Relaxed structures: Fm-3m YN(100) on R-3c InF3(10-14)

6 cells of YN(100) on 2 of InF3(10-14), with [001] along [1-210]; the film is strained by +4.7% and +4.0% in the plane and −1.8% along its normal. The learned potential PET-MAD placed the film on the substrate, for up to three pairs of terminations. DFT then relaxed up to 6 Å on each side of the interface, with the rest of the substrate held and the rest of the film rigid, and the same atoms of each slab alone.

The interface (84 F, 28 In, 60 N and 60 Y atoms), relaxed in r2SCAN+rVV10:
232
Lattice="5.0827 0 0 0 15.343 0 0 0 56" pbc="T T F"
F 1.116 3.408 6.688
F 3.954 7.295 6.725
F 1.116 11.08 6.688
F 3.954 14.966 6.725
In 0.065 2.79 8.193
In 5.019 6.635 8.203
In 0.065 10.462 8.193
In 5.019 14.307 8.203
F 0.828 0.858 8.322
F 4.273 4.696 8.297
F 0.828 8.529 8.322
F 4.273 12.367 8.297
F 3.441 2.084 9.11
F 1.65 5.92 9.109
F 3.441 9.755 9.11
F 1.65 13.592 9.109
F 0.933 3.143 10.047
F 0.933 10.815 10.047
F 4.158 6.971 10.062
F 4.158 14.642 10.062
F 1.75 0.426 11.039
In 2.567 2.33 11.015
F 3.331 4.262 11.033
In 2.513 6.166 11.018
F 1.75 8.097 11.039
In 2.567 10.002 11.015
F 3.331 11.933 11.033
In 2.513 13.838 11.018
F 4.245 1.588 11.96
F 0.838 5.421 11.96
F 4.245 9.259 11.96
F 0.838 13.093 11.96
F 1.673 2.641 12.873
F 3.409 6.476 12.873
F 1.673 10.312 12.873
F 3.409 14.148 12.873
In 0 1.873 13.841
F 4.277 3.791 13.841
In 0 5.709 13.841
F 0.805 7.627 13.841
In 0 9.544 13.841
F 4.277 11.462 13.841
In 0 13.38 13.841
F 0.805 15.298 13.841
F 3.409 1.105 14.809
F 1.673 4.941 14.809
F 3.409 8.777 14.809
F 1.673 12.612 14.809
F 0.868 2.172 15.708
F 4.215 6.008 15.708
F 0.868 9.844 15.708
F 4.215 13.68 15.708
In 2.541 1.405 16.676
F 3.347 3.323 16.676
In 2.541 5.24 16.676
F 1.736 7.158 16.676
In 2.541 9.076 16.676
F 3.347 10.994 16.676
In 2.541 12.912 16.676
F 1.736 14.83 16.676
F 4.215 0.637 17.644
F 0.868 4.473 17.644
F 4.215 8.308 17.644
F 0.868 12.144 17.644
F 1.673 1.704 18.542
F 3.409 5.54 18.542
F 1.673 9.376 18.542
F 3.409 13.211 18.542
In 0 0.936 19.511
F 4.277 2.854 19.511
In 0 4.772 19.511
F 0.805 6.69 19.511
In 0 8.608 19.511
F 4.277 10.526 19.511
In 0 12.444 19.511
F 0.805 14.362 19.511
F 3.409 0.169 20.479
F 1.673 4.004 20.479
F 3.409 7.84 20.479
F 1.673 11.676 20.479
F 4.196 5.031 21.348
F 0.831 9.024 21.334
F 0.944 1.187 21.358
F 4.185 12.708 21.369
In 2.453 8.193 22.222
F 3.405 9.998 22.238
In 2.562 0.386 22.425
In 2.619 4.263 22.402
In 2.574 11.887 22.419
F 3.348 2.348 22.477
F 1.698 6.18 22.489
F 1.801 13.795 22.472
F 4.288 7.346 22.632
F 0.938 11.013 23.358
F 4.246 15.091 23.45
F 1.093 3.635 23.592
F 4.077 5.005 24.002
F 1.667 8.248 24.086
F 1.499 0.612 24.195
F 3.649 11.827 24.204
In 0.035 6.959 24.368
F 4.407 8.79 25.064
F 1.492 5.916 25.308
In 0.069 10.758 25.298
In 5.071 15.098 25.426
F 4.861 2.013 25.576
In 0.37 4.051 25.558
F 2.089 10.289 25.626
F 0.466 12.916 25.611
F 3.048 14.612 25.724
F 2.51 3.765 25.877
F 4.111 6.471 26.113
Y 2.592 5.148 27.641
N 5.018 10.208 27.59
N 0.134 4.544 27.683
N 0.12 15.073 27.658
Y 0.056 7.739 27.751
Y 2.555 10.215 27.761
Y 2.509 15.095 27.818
Y 4.955 2.178 27.914
N 2.283 7.527 27.919
Y 4.994 12.646 27.873
N 2.709 1.959 28.041
N 2.694 12.496 27.996
Y 0.008 4.891 30.094
N 2.582 4.956 30.072
Y 2.542 7.539 30.141
N 5.022 7.59 30.089
N 0.019 2.351 30.215
Y 2.507 2.375 30.171
N 2.493 10.048 30.188
Y 0.007 10.078 30.224
N 0.019 12.628 30.201
Y 2.511 12.622 30.217
N 2.528 15.061 30.235
Y 5.071 15.127 30.25
N 2.535 2.373 32.57
Y 5.076 2.373 32.57
Y 2.535 4.93 32.57
N 5.076 4.93 32.57
N 2.535 7.487 32.57
Y 5.076 7.487 32.57
Y 2.535 10.044 32.57
N 5.076 10.044 32.57
N 2.535 12.601 32.57
Y 5.076 12.601 32.57
Y 2.535 15.158 32.57
N 5.076 15.158 32.57
Y 2.535 2.373 34.971
N 5.076 2.373 34.971
N 2.535 4.93 34.971
Y 5.076 4.93 34.971
Y 2.535 7.487 34.971
N 5.076 7.487 34.971
N 2.535 10.044 34.971
Y 5.076 10.044 34.971
Y 2.535 12.601 34.971
N 5.076 12.601 34.971
N 2.535 15.158 34.971
Y 5.076 15.158 34.971
N 2.535 2.373 37.371
Y 5.076 2.373 37.371
Y 2.535 4.93 37.371
N 5.076 4.93 37.371
N 2.535 7.487 37.371
Y 5.076 7.487 37.371
Y 2.535 10.044 37.371
N 5.076 10.044 37.371
N 2.535 12.601 37.371
Y 5.076 12.601 37.371
Y 2.535 15.158 37.371
N 5.076 15.158 37.371
Y 2.535 2.373 39.772
N 5.076 2.373 39.772
N 2.535 4.93 39.772
Y 5.076 4.93 39.772
Y 2.535 7.487 39.772
N 5.076 7.487 39.772
N 2.535 10.044 39.772
Y 5.076 10.044 39.772
Y 2.535 12.601 39.772
N 5.076 12.601 39.772
N 2.535 15.158 39.772
Y 5.076 15.158 39.772
N 2.535 2.373 42.173
Y 5.076 2.373 42.173
Y 2.535 4.93 42.173
N 5.076 4.93 42.173
N 2.535 7.487 42.173
Y 5.076 7.487 42.173
Y 2.535 10.044 42.173
N 5.076 10.044 42.173
N 2.535 12.601 42.173
Y 5.076 12.601 42.173
Y 2.535 15.158 42.173
N 5.076 15.158 42.173
Y 2.535 2.373 44.573
N 5.076 2.373 44.573
N 2.535 4.93 44.573
Y 5.076 4.93 44.573
Y 2.535 7.487 44.573
N 5.076 7.487 44.573
N 2.535 10.044 44.573
Y 5.076 10.044 44.573
Y 2.535 12.601 44.573
N 5.076 12.601 44.573
N 2.535 15.158 44.573
Y 5.076 15.158 44.573
N 2.529 2.37 47
Y 5.081 2.373 46.984
Y 2.54 4.93 46.984
N 5.07 4.927 47
N 2.529 7.484 47
Y 5.081 7.487 46.984
Y 2.54 10.044 46.984
N 5.07 10.042 47
N 2.529 12.599 47
Y 5.081 12.602 46.984
Y 2.54 15.159 46.984
N 5.07 15.156 47
Y 2.536 2.368 49.303
N 5.071 2.368 49.281
N 2.53 4.925 49.281
Y 5.077 4.925 49.303
Y 2.536 7.482 49.303
N 5.071 7.483 49.281
N 2.53 10.04 49.281
Y 5.077 10.039 49.303
Y 2.536 12.597 49.303
N 5.071 12.597 49.281
N 2.53 15.154 49.281
Y 5.077 15.154 49.303

The strained slab of Fm-3m YN(100) alone (60 N and 60 Y atoms), relaxed in r2SCAN+rVV10:
120
Lattice="5.0827 0 0 0 15.343 0 0 0 34.56" pbc="T T F"
Y 0.015 2.353 6.557
N 2.524 2.439 6.588
Y 2.557 4.909 6.556
N 5.064 4.995 6.588
Y 0.017 7.467 6.556
N 2.521 7.554 6.589
Y 2.558 10.024 6.556
N 5.063 10.11 6.589
Y 0.016 12.581 6.557
N 2.523 12.667 6.589
Y 2.556 15.138 6.556
N 5.065 15.224 6.589
N 0.005 2.383 8.859
Y 2.548 2.374 8.879
Y 0.007 4.932 8.878
N 2.546 4.94 8.859
N 0.004 7.497 8.859
Y 2.549 7.489 8.878
Y 0.008 10.045 8.879
N 2.546 10.053 8.859
N 0.004 12.612 8.859
Y 2.549 12.604 8.879
Y 0.007 15.16 8.879
N 2.545 15.168 8.859
Y 0.005 2.382 11.28
N 2.546 2.382 11.28
N 0.005 4.939 11.28
Y 2.546 4.939 11.28
Y 0.005 7.496 11.28
N 2.546 7.496 11.28
N 0.005 10.053 11.28
Y 2.546 10.053 11.28
Y 0.005 12.611 11.28
N 2.546 12.611 11.28
N 0.005 15.168 11.28
Y 2.546 15.168 11.28
N 0.005 2.382 13.68
Y 2.546 2.382 13.68
Y 0.005 4.939 13.68
N 2.546 4.939 13.68
N 0.005 7.496 13.68
Y 2.546 7.496 13.68
Y 0.005 10.053 13.68
N 2.546 10.053 13.68
N 0.005 12.611 13.68
Y 2.546 12.611 13.68
Y 0.005 15.168 13.68
N 2.546 15.168 13.68
Y 0.005 2.382 16.081
N 2.546 2.382 16.081
N 0.005 4.939 16.081
Y 2.546 4.939 16.081
Y 0.005 7.496 16.081
N 2.546 7.496 16.081
N 0.005 10.053 16.081
Y 2.546 10.053 16.081
Y 0.005 12.611 16.081
N 2.546 12.611 16.081
N 0.005 15.168 16.081
Y 2.546 15.168 16.081
N 0.005 2.382 18.481
Y 2.546 2.382 18.481
Y 0.005 4.939 18.481
N 2.546 4.939 18.481
N 0.005 7.496 18.481
Y 2.546 7.496 18.481
Y 0.005 10.053 18.481
N 2.546 10.053 18.481
N 0.005 12.611 18.481
Y 2.546 12.611 18.481
Y 0.005 15.168 18.481
N 2.546 15.168 18.481
Y 0.005 2.382 20.882
N 2.546 2.382 20.882
N 0.005 4.939 20.882
Y 2.546 4.939 20.882
Y 0.005 7.496 20.882
N 2.546 7.496 20.882
N 0.005 10.053 20.882
Y 2.546 10.053 20.882
Y 0.005 12.611 20.882
N 2.546 12.611 20.882
N 0.005 15.168 20.882
Y 2.546 15.168 20.882
N 0.005 2.382 23.283
Y 2.546 2.382 23.283
Y 0.005 4.939 23.283
N 2.546 4.939 23.283
N 0.005 7.496 23.283
Y 2.546 7.496 23.283
Y 0.005 10.053 23.283
N 2.546 10.053 23.283
N 0.005 12.611 23.283
Y 2.546 12.611 23.283
Y 0.005 15.168 23.283
N 2.546 15.168 23.283
Y 0.01 2.382 25.693
N 2.54 2.379 25.709
Y 2.551 4.94 25.693
N 5.082 4.937 25.709
Y 0.01 7.497 25.693
N 2.54 7.494 25.709
Y 2.551 10.054 25.693
N 5.082 10.051 25.709
Y 0.01 12.611 25.693
N 2.54 12.608 25.709
Y 2.551 15.168 25.693
N 5.082 15.165 25.709
N 0 2.378 27.99
Y 2.547 2.377 28.012
Y 0.005 4.934 28.012
N 2.541 4.935 27.99
N 0 7.492 27.99
Y 2.547 7.492 28.012
Y 0.005 10.049 28.012
N 2.541 10.049 27.99
N 0 12.606 27.99
Y 2.547 12.606 28.012
Y 0.005 15.163 28.012
N 2.541 15.163 27.99
